Relaxed surfaces of Ge10Ni27Au14 (P-3)

Miller indices refer to the conventional cell with roughly a = 5.0 Å, c = 30.5 Å. A slab's termination, or an adsorbate's site, needn't be the most stable one. Unless it was free, the lattice is the bulk crystal's, which may come from another functional.

A (0001) slab with C added as an adsorbate (14 Au, 1 C, 10 Ge and 27 Ni atoms), relaxed in RPBE with the first 45 atoms held:
52
Lattice="5.0916 0 0 -2.5458 4.4095 0 0 0 43.2471" pbc="T T F"
Au 0.828 1.463 5.843
Au -1.693 2.961 5.843
Au 0.865 4.395 5.843
Au 2.546 1.47 8.26
Au 0 2.94 8.426
Au 0 0 8.455
Ni 0.004 1.475 10.77
Ni -1.271 3.668 10.77
Ni 1.266 3.676 10.77
Ge 2.546 1.47 10.875
Ge 0 0 12.837
Ni -1.265 2.208 12.879
Ni 1.266 2.21 12.879
Ni -0.002 4.401 12.879
Ni 1.27 0.734 14.952
Ni 3.821 0.733 14.952
Ge 0 2.94 14.969
Ni 2.547 2.943 14.952
Ni 0 1.469 17.044
Ge 2.546 1.47 17.037
Ni -1.274 3.675 17.044
Ni 1.274 3.675 17.044
Ge 0 0 19.13
Ni 2.546 0 19.13
Ni -1.273 2.205 19.13
Ni 1.273 2.205 19.13
Ni 1.272 0.735 21.215
Ni 3.82 0.734 21.215
Ge 0 2.94 21.223
Ni 2.546 2.941 21.215
Ni -0.001 1.467 23.308
Ge 2.546 1.47 23.291
Ni -1.275 3.677 23.308
Ni 1.276 3.675 23.308
Ge 0 0 25.423
Ni 2.547 0.009 25.381
Ni 1.28 2.199 25.381
Ni 3.81 2.202 25.381
Ge 0 2.94 27.385
Ni 1.279 0.734 27.49
Ni 3.816 0.741 27.49
Ni 2.542 2.935 27.49
Au 0 0 29.813
Au 2.546 1.47 29.848
Au 0 2.94 30.006
Au 1.844 2.982 32.298
Au 1.804 0.026 32.464
Au -0.729 1.472 32.471
Ge 2.415 3.963 34.754
Au 2.683 1.329 35.176
Au 0.002 2.879 35.208
C 0.705 0.999 35.7

A (0001) slab with C added as an adsorbate (14 Au, 1 C, 10 Ge and 27 Ni atoms), relaxed in RPBE with the first 45 atoms held:
52
Lattice="5.0916 0 0 -2.5458 4.4095 0 0 0 43.2471" pbc="T T F"
Au 0.828 1.463 5.843
Au -1.693 2.961 5.843
Au 0.865 4.395 5.843
Au 2.546 1.47 8.26
Au 0 2.94 8.426
Au 0 0 8.455
Ni 0.004 1.475 10.77
Ni -1.271 3.668 10.77
Ni 1.266 3.676 10.77
Ge 2.546 1.47 10.875
Ge 0 0 12.837
Ni -1.265 2.208 12.879
Ni 1.266 2.21 12.879
Ni -0.002 4.401 12.879
Ni 1.27 0.734 14.952
Ni 3.821 0.733 14.952
Ge 0 2.94 14.969
Ni 2.547 2.943 14.952
Ni 0 1.469 17.044
Ge 2.546 1.47 17.037
Ni -1.274 3.675 17.044
Ni 1.274 3.675 17.044
Ge 0 0 19.13
Ni 2.546 0 19.13
Ni -1.273 2.205 19.13
Ni 1.273 2.205 19.13
Ni 1.272 0.735 21.215
Ni 3.82 0.734 21.215
Ge 0 2.94 21.223
Ni 2.546 2.941 21.215
Ni -0.001 1.467 23.308
Ge 2.546 1.47 23.291
Ni -1.275 3.677 23.308
Ni 1.276 3.675 23.308
Ge 0 0 25.423
Ni 2.547 0.009 25.381
Ni 1.28 2.199 25.381
Ni 3.81 2.202 25.381
Ge 0 2.94 27.385
Ni 1.279 0.734 27.49
Ni 3.816 0.741 27.49
Ni 2.542 2.935 27.49
Au 0 0 29.813
Au 2.546 1.47 29.848
Au 0 2.94 30.006
Au 1.622 0.192 32.362
Au 1.665 3.138 32.387
Au -0.914 1.671 32.47
C -0.829 1.472 34.68
Ge -2.409 4.211 34.713
Au 2.265 1.644 35.262
Au 0.015 3.286 35.28

A (0001) slab with C added as an adsorbate (14 Au, 1 C, 10 Ge and 27 Ni atoms), relaxed in RPBE with the first 45 atoms held:
52
Lattice="5.0916 0 0 -2.5458 4.4095 0 0 0 43.2471" pbc="T T F"
Au 2.546 1.47 5.842
Au 0 2.94 5.817
Ge 0 0 5.965
Au 1.672 0.009 8.366
Au 4.248 1.443 8.366
Au 1.717 2.958 8.366
Au 0 2.94 10.741
Au 0 0 10.934
Au 2.546 1.47 10.899
Ni 1.279 0.734 13.257
Ni 3.816 0.741 13.257
Ni 2.542 2.935 13.257
Ge 0 2.94 13.363
Ge 0 0 15.324
Ni 2.547 0.009 15.367
Ni 1.28 2.199 15.367
Ni 3.81 2.202 15.367
Ni -0.001 1.467 17.439
Ni -1.275 3.677 17.439
Ni 1.276 3.675 17.439
Ge 2.546 1.47 17.456
Ni 1.272 0.735 19.532
Ni 3.82 0.734 19.532
Ge 0 2.94 19.524
Ni 2.546 2.941 19.532
Ge 0 0 21.617
Ni 2.546 0 21.617
Ni -1.273 2.205 21.617
Ni 1.273 2.205 21.617
Ni 0 1.469 23.703
Ge 2.546 1.47 23.71
Ni -1.274 3.675 23.703
Ni 1.274 3.675 23.703
Ni 1.27 0.734 25.796
Ni 3.821 0.733 25.796
Ge 0 2.94 25.778
Ni 2.547 2.943 25.796
Ge 0 0 27.91
Ni -1.265 2.208 27.868
Ni 1.266 2.21 27.868
Ni -0.002 4.401 27.868
Ge 2.546 1.47 29.872
Ni 0.004 1.475 29.977
Ni -1.271 3.668 29.977
Ni 1.266 3.676 29.977
Au 0 0 32.269
Au 0 2.94 32.298
Au 2.546 1.47 32.566
C 2.546 1.47 34.697
Au 0.625 1.47 35.309
Au -1.585 3.133 35.309
Au 0.96 4.216 35.309

A (0001) slab with CH3 added as an adsorbate (14 Au, 1 C, 10 Ge, 3 H and 27 Ni atoms), relaxed in RPBE with the first 45 atoms held:
55
Lattice="5.0916 0 0 -2.5458 4.4095 0 0 0 43.2471" pbc="T T F"
Au 0.828 1.463 5.843
Au -1.693 2.961 5.843
Au 0.865 4.395 5.843
Au 2.546 1.47 8.26
Au 0 2.94 8.426
Au 0 0 8.455
Ni 0.004 1.475 10.77
Ni -1.271 3.668 10.77
Ni 1.266 3.676 10.77
Ge 2.546 1.47 10.875
Ge 0 0 12.837
Ni -1.265 2.208 12.879
Ni 1.266 2.21 12.879
Ni -0.002 4.401 12.879
Ni 1.27 0.734 14.952
Ni 3.821 0.733 14.952
Ge 0 2.94 14.969
Ni 2.547 2.943 14.952
Ni 0 1.469 17.044
Ge 2.546 1.47 17.037
Ni -1.274 3.675 17.044
Ni 1.274 3.675 17.044
Ge 0 0 19.13
Ni 2.546 0 19.13
Ni -1.273 2.205 19.13
Ni 1.273 2.205 19.13
Ni 1.272 0.735 21.215
Ni 3.82 0.734 21.215
Ge 0 2.94 21.223
Ni 2.546 2.941 21.215
Ni -0.001 1.467 23.308
Ge 2.546 1.47 23.291
Ni -1.275 3.677 23.308
Ni 1.276 3.675 23.308
Ge 0 0 25.423
Ni 2.547 0.009 25.381
Ni 1.28 2.199 25.381
Ni 3.81 2.202 25.381
Ge 0 2.94 27.385
Ni 1.279 0.734 27.49
Ni 3.816 0.741 27.49
Ni 2.542 2.935 27.49
Au 0 0 29.813
Au 2.546 1.47 29.848
Au 0 2.94 30.006
Au -0.804 1.473 32.414
Au 1.671 2.973 32.416
Au -0.866 4.367 32.416
Ge 2.543 4.407 34.658
Au 2.548 1.465 34.784
Au 0.001 2.937 35.156
C 0.001 2.938 37.287
H 0.549 2.056 37.632
H -1.037 2.904 37.632
H 0.49 3.854 37.632

A (0001) slab with CH3 added as an adsorbate (14 Au, 1 C, 10 Ge, 3 H and 27 Ni atoms), relaxed in RPBE with the first 45 atoms held:
55
Lattice="5.0916 0 0 -2.5458 4.4095 0 0 0 43.2471" pbc="T T F"
Au 2.546 1.47 5.842
Au 0 2.94 5.817
Ge 0 0 5.965
Au 1.672 0.009 8.366
Au 4.248 1.443 8.366
Au 1.717 2.958 8.366
Au 0 2.94 10.741
Au 0 0 10.934
Au 2.546 1.47 10.899
Ni 1.279 0.734 13.257
Ni 3.816 0.741 13.257
Ni 2.542 2.935 13.257
Ge 0 2.94 13.363
Ge 0 0 15.324
Ni 2.547 0.009 15.367
Ni 1.28 2.199 15.367
Ni 3.81 2.202 15.367
Ni -0.001 1.467 17.439
Ni -1.275 3.677 17.439
Ni 1.276 3.675 17.439
Ge 2.546 1.47 17.456
Ni 1.272 0.735 19.532
Ni 3.82 0.734 19.532
Ge 0 2.94 19.524
Ni 2.546 2.941 19.532
Ge 0 0 21.617
Ni 2.546 0 21.617
Ni -1.273 2.205 21.617
Ni 1.273 2.205 21.617
Ni 0 1.469 23.703
Ge 2.546 1.47 23.71
Ni -1.274 3.675 23.703
Ni 1.274 3.675 23.703
Ni 1.27 0.734 25.796
Ni 3.821 0.733 25.796
Ge 0 2.94 25.778
Ni 2.547 2.943 25.796
Ge 0 0 27.91
Ni -1.265 2.208 27.868
Ni 1.266 2.21 27.868
Ni -0.002 4.401 27.868
Ge 2.546 1.47 29.872
Ni 0.004 1.475 29.977
Ni -1.271 3.668 29.977
Ni 1.266 3.676 29.977
Au -0.032 2.938 32.312
Au 2.513 4.396 32.265
Au 2.532 1.391 32.603
Au 0.522 1.596 34.793
Au 3.116 3.12 34.821
Au 3.071 0.159 35.242
C 0.601 4.363 37.359
H 0.118 3.424 37.644
H 1.652 4.374 37.664
H 2.607 0.815 37.766

A (0001) slab (14 Au, 10 Ge and 27 Ni atoms), relaxed in RPBE with the first 45 atoms held:
51
Lattice="5.0916 0 0 -2.5458 4.4095 0 0 0 43.2471" pbc="T T F"
Au 0.828 1.463 5.843
Au -1.693 2.961 5.843
Au 0.865 4.395 5.843
Au 2.546 1.47 8.26
Au 0 2.94 8.426
Au 0 0 8.455
Ni 0.004 1.475 10.77
Ni -1.271 3.668 10.77
Ni 1.266 3.676 10.77
Ge 2.546 1.47 10.875
Ge 0 0 12.837
Ni -1.265 2.208 12.879
Ni 1.266 2.21 12.879
Ni -0.002 4.401 12.879
Ni 1.27 0.734 14.952
Ni 3.821 0.733 14.952
Ge 0 2.94 14.969
Ni 2.547 2.943 14.952
Ni 0 1.469 17.044
Ge 2.546 1.47 17.037
Ni -1.274 3.675 17.044
Ni 1.274 3.675 17.044
Ge 0 0 19.13
Ni 2.546 0 19.13
Ni -1.273 2.205 19.13
Ni 1.273 2.205 19.13
Ni 1.272 0.735 21.215
Ni 3.82 0.734 21.215
Ge 0 2.94 21.223
Ni 2.546 2.941 21.215
Ni -0.001 1.467 23.308
Ge 2.546 1.47 23.291
Ni -1.275 3.677 23.308
Ni 1.276 3.675 23.308
Ge 0 0 25.423
Ni 2.547 0.009 25.381
Ni 1.28 2.199 25.381
Ni 3.81 2.202 25.381
Ge 0 2.94 27.385
Ni 1.279 0.734 27.49
Ni 3.816 0.741 27.49
Ni 2.542 2.935 27.49
Au 0 0 29.813
Au 2.546 1.47 29.848
Au 0 2.94 30.006
Au 1.672 0.008 32.377
Au 4.248 1.443 32.377
Au 1.717 2.957 32.377
Ge 2.544 4.408 34.772
Au 2.546 1.469 34.911
Au 0 2.938 34.941
